Relaxed structures from a DFT study of interstitial Cl in amorphous Ga-Zn oxide (Ga:Zn = 1:1)

They can include metastable forms and reference structures, such as a clean host or a free molecule. Learned potentials proposed many of the starting structures, and made any amorphous part.

A periodic cell (ClGa36O90Zn36, charge -1), relaxed in r2SCAN:
163
Lattice="12.6926 0 0 0 12.6926 0 0 0 12.6926" pbc="T T T"
O 4.285 9.359 0.037
Zn 10.668 2.737 0.114
O 10.988 7.872 0.117
O 5.586 3.063 0.219
Ga 7.325 6.835 0.346
O 4.305 12.606 0.347
O 7.625 12.674 0.296
O 1.984 3.481 0.402
O 11.614 4.782 0.391
O 8.718 2.956 0.726
O 8.825 5.81 0.685
Ga 2.516 9.216 0.725
Zn 7.301 10.706 0.723
Ga 1.191 1.874 0.766
O 9.309 10.471 1.072
O 12.162 2.294 1.347
O 2.232 10.991 1.33
Ga 8.187 1.311 1.407
O 11.985 11.77 1.479
O 3.998 5.418 1.569
O 6.104 7.291 1.628
Ga 5.125 8.817 1.558
O 0.648 8.917 1.598
Ga 3.353 12.389 1.889
Ga 5.789 3.019 2.094
Zn 2.831 4.045 2.111
Ga 10.197 11.704 2.067
O 2.114 1.071 2.168
Zn 12.139 4.249 2.247
O 3.409 8.383 2.229
O 6.075 10.239 2.199
Ga 0.634 10.71 2.177
O 9.692 0.744 2.287
Zn 8.721 4.533 2.292
O 6.694 4.589 2.278
O 6.736 1.537 2.512
Ga 5.404 5.887 2.633
Ga 12.589 7.918 2.936
Zn 11.102 1.874 3.011
O 4.295 3.036 3.182
O 10.431 3.693 3.155
O 1.258 3.861 3.206
O 12.434 6.039 3.181
O 10.882 8.281 3.364
O 4.176 12.129 3.55
Zn 6.014 0.293 3.819
Zn 1.601 1.98 3.825
O 8.828 5.794 3.772
Ga 2.812 7.953 3.906
O 7.909 8.805 3.916
Ga 6.763 10.174 3.948
O 10.358 11.398 3.919
Zn 10.542 6.485 3.99
O 0.776 10.936 3.952
O 7.612 11.84 3.954
O 5.55 6.714 4.225
O 12.485 1.339 4.318
Ga 1.17 5.404 4.306
O 2.868 6.15 4.314
Zn 9.705 9.365 4.279
O 1.004 8.025 4.373
Zn 7.47 6.977 4.463
Zn 12.112 12.052 4.565
Ga 4.41 2.718 5.002
Zn 9.809 4.074 4.993
O 3.153 9.339 5.037
Ga 3.878 11.021 5.048
Ga 8.974 11.892 5.186
Cl 7.583 3.531 5.343
O 5.589 1.358 5.399
Zn 1.219 9.721 5.437
O 5.66 10.58 5.413
O 2.696 2.119 5.468
Zn 4.38 6.194 5.637
O 0.711 4.636 5.87
O 10.55 5.819 5.903
O 4.424 4.27 6.034
O 9.287 10.234 5.967
O 10.737 2.754 6.144
Ga 12.181 1.67 6.168
O 7.724 7.029 6.401
O 2.709 11.606 6.401
O 11.898 12.515 6.417
O 8.584 0.38 6.532
Ga 6.756 1.539 6.846
Zn 1.95 3.572 6.814
Zn 2.399 0.794 6.912
O 12.635 9.646 6.881
Zn 12.054 5.352 7.014
Ga 9.291 6.467 7.073
O 4.661 7.245 7.228
Zn 6.08 10.739 7.318
O 0.81 2.013 7.418
Zn 9.689 1.883 7.455
Ga 9.386 9.673 7.687
Ga 12.223 11.297 7.731
Zn 6.493 7.068 7.805
Ga 4.657 4.094 7.852
O 6.268 12.667 7.895
O 5.325 2.397 7.988
O 7.941 2.403 8.038
O 0.456 6.643 8.038
O 9.883 7.949 8.072
Ga 0.496 8.424 8.173
O 4.557 10.16 8.323
Ga 2.869 11.067 8.322
O 2.934 4.047 8.418
O 8.931 5.189 8.369
Ga 3.931 8.404 8.436
O 2.224 9.123 8.449
O 7.752 10.289 8.386
Zn 8.233 12.236 8.351
O 10.575 10.894 8.499
O 3.3 0.26 8.603
O 11.532 4.441 8.707
O 5.992 5.083 8.661
O 11.011 1.276 8.799
Ga 7.511 4.02 8.771
O 0.972 11.464 8.892
Ga 4.99 0.89 9
Zn 12.384 2.664 9.092
Zn 0.195 5.557 9.616
O 7.176 7.625 9.602
Ga 9.986 4.461 9.872
Zn 9.158 7.439 9.861
O 12.583 8.902 9.874
O 8.636 0.203 10.099
O 4.174 7.582 10.052
Ga 2.715 3.632 10.244
Zn 11.044 10.163 10.22
O 0.874 3.664 10.33
Zn 5.677 6.415 10.305
Zn 7.331 9.465 10.278
Ga 10.156 1.221 10.417
O 8.189 3.872 10.455
Ga 1.239 10.212 10.51
Zn 2.344 0.375 10.588
O 5.769 0.778 10.646
O 2.875 11.168 10.588
O 3.411 2.003 10.673
O 10.242 6.096 10.743
O 9.443 9.29 10.769
O 10.642 2.993 10.867
O 3.538 5.079 11.028
Zn 2.651 6.92 10.954
Ga 7.228 12.551 11.217
O 0.824 6.301 11.293
O 6.532 10.815 11.408
O 12.391 10.86 11.449
Zn 12.633 8.003 11.766
O 1.762 8.781 11.778
Zn 4.493 11.027 11.773
O 1.012 0.697 12.044
O 6.364 5.667 11.957
O 10.664 0.619 12.073
Zn 4.685 1.558 12.112
Zn 7.442 3.906 12.205
Zn 0.655 4.534 12.163
Ga 12.189 12.396 12.381
Zn 4.615 4.802 12.556
Ga 10.448 6.091 12.579
O 7.78 8.54 12.622
Ga 9.553 9.041 12.623

A periodic cell (ClGa36O90Zn36, charge -1), relaxed in HSE06:
163
Lattice="12.6926 0 0 0 12.6926 0 0 0 12.6926" pbc="T T T"
O 4.282 9.369 0.046
Zn 10.664 2.734 0.111
O 10.987 7.869 0.112
O 5.586 3.06 0.223
O 7.627 12.677 0.294
O 1.967 3.475 0.415
O 11.618 4.788 0.39
Ga 7.331 6.829 0.354
O 4.29 12.612 0.355
O 8.714 2.949 0.722
O 8.831 5.815 0.694
Ga 2.518 9.224 0.73
Zn 7.306 10.706 0.723
Ga 1.182 1.871 0.778
O 9.313 10.468 1.071
O 12.155 2.293 1.349
Ga 8.183 1.312 1.405
O 2.229 10.987 1.354
O 11.977 11.758 1.467
O 4.004 5.407 1.57
O 6.096 7.289 1.616
Ga 5.123 8.814 1.554
O 0.645 8.915 1.604
Ga 3.344 12.393 1.896
Ga 5.792 3.023 2.093
Zn 2.833 4.037 2.111
Ga 10.194 11.708 2.058
O 2.111 1.075 2.175
Zn 12.138 4.254 2.247
O 3.408 8.375 2.218
O 6.08 10.223 2.198
Ga 0.622 10.703 2.173
O 9.689 0.743 2.275
Zn 8.72 4.544 2.303
O 6.692 4.59 2.275
O 6.732 1.539 2.502
Ga 5.405 5.886 2.626
Ga 12.586 7.914 2.935
Zn 11.094 1.879 3.011
O 4.304 3.036 3.185
O 10.435 3.699 3.157
O 1.26 3.869 3.213
O 12.438 6.04 3.182
O 10.894 8.281 3.392
O 4.175 12.125 3.548
Zn 6.009 0.306 3.82
Zn 1.59 1.988 3.832
O 8.836 5.801 3.78
Ga 2.813 7.952 3.893
O 7.9 8.813 3.934
Ga 6.75 10.173 3.949
O 0.732 10.916 3.946
O 10.336 11.41 3.911
Zn 10.549 6.487 4.008
O 7.592 11.837 3.972
O 5.552 6.704 4.216
O 12.478 1.334 4.322
Ga 1.175 5.415 4.304
O 2.871 6.158 4.313
Zn 9.695 9.379 4.262
O 1.01 8.007 4.359
Zn 7.47 6.978 4.468
Zn 12.092 12.053 4.564
Ga 4.409 2.728 5.002
Zn 9.815 4.07 4.998
O 3.139 9.349 5.007
Ga 3.874 11.02 5.044
Ga 8.958 11.887 5.189
Cl 7.594 3.505 5.309
O 5.589 1.373 5.4
Zn 1.205 9.7 5.414
O 5.648 10.567 5.412
O 2.701 2.124 5.472
Zn 4.385 6.193 5.635
O 0.732 4.668 5.877
O 10.55 5.817 5.916
O 4.441 4.269 6.04
O 9.302 10.242 5.966
O 10.747 2.742 6.138
Ga 12.182 1.656 6.171
O 7.727 7.012 6.404
O 2.727 11.609 6.405
O 11.921 12.505 6.423
O 8.579 0.377 6.531
Ga 6.748 1.542 6.847
Zn 1.949 3.572 6.812
Zn 2.405 0.793 6.916
O 12.652 9.631 6.885
Zn 12.065 5.369 7.018
Ga 9.291 6.465 7.077
O 4.663 7.256 7.226
Zn 6.07 10.742 7.318
Zn 9.68 1.884 7.439
O 0.809 2.016 7.411
Ga 9.393 9.679 7.681
Ga 12.237 11.278 7.724
Zn 6.493 7.063 7.799
Ga 4.662 4.085 7.854
O 6.264 12.672 7.889
O 5.326 2.393 7.998
O 7.934 2.422 8.012
O 0.462 6.651 8.05
O 9.87 7.954 8.066
Ga 0.515 8.425 8.182
O 4.556 10.157 8.329
Ga 2.872 11.066 8.321
O 2.945 4.037 8.419
O 8.93 5.194 8.376
Ga 3.936 8.403 8.443
O 7.761 10.298 8.376
Zn 8.221 12.243 8.351
O 2.236 9.12 8.452
O 10.594 10.878 8.492
O 3.305 0.255 8.607
O 11.525 4.454 8.712
O 5.992 5.077 8.66
O 10.995 1.293 8.796
Ga 7.514 4.025 8.768
O 0.98 11.449 8.884
Ga 4.99 0.884 8.999
Zn 12.373 2.678 9.081
Zn 0.199 5.557 9.618
O 7.176 7.633 9.596
Ga 9.981 4.466 9.877
Zn 9.16 7.444 9.858
O 12.599 8.903 9.878
O 4.176 7.57 10.048
O 8.621 0.223 10.097
Ga 2.714 3.63 10.241
Zn 11.053 10.155 10.214
O 0.877 3.668 10.324
Zn 5.695 6.426 10.306
Zn 7.347 9.476 10.268
Ga 10.148 1.23 10.411
O 8.185 3.865 10.447
Ga 1.243 10.213 10.514
Zn 2.344 0.374 10.602
O 5.757 0.758 10.645
O 2.871 11.17 10.594
O 3.402 2.004 10.679
O 10.221 6.092 10.754
O 9.449 9.291 10.774
O 10.629 2.996 10.865
O 3.525 5.069 11.041
Zn 2.659 6.913 10.964
Ga 7.227 12.552 11.22
O 0.825 6.303 11.294
O 6.544 10.816 11.41
O 12.397 10.866 11.438
Zn 12.643 8.004 11.771
O 1.766 8.788 11.789
Zn 4.494 11.034 11.78
O 6.372 5.67 11.959
O 10.672 0.617 12.052
O 1.007 0.695 12.059
Zn 4.684 1.558 12.108
Zn 7.443 3.901 12.199
Zn 0.658 4.535 12.159
Ga 12.187 12.394 12.374
Zn 4.625 4.803 12.555
Ga 10.448 6.091 12.583
O 7.794 8.526 12.625
Ga 9.555 9.037 12.625
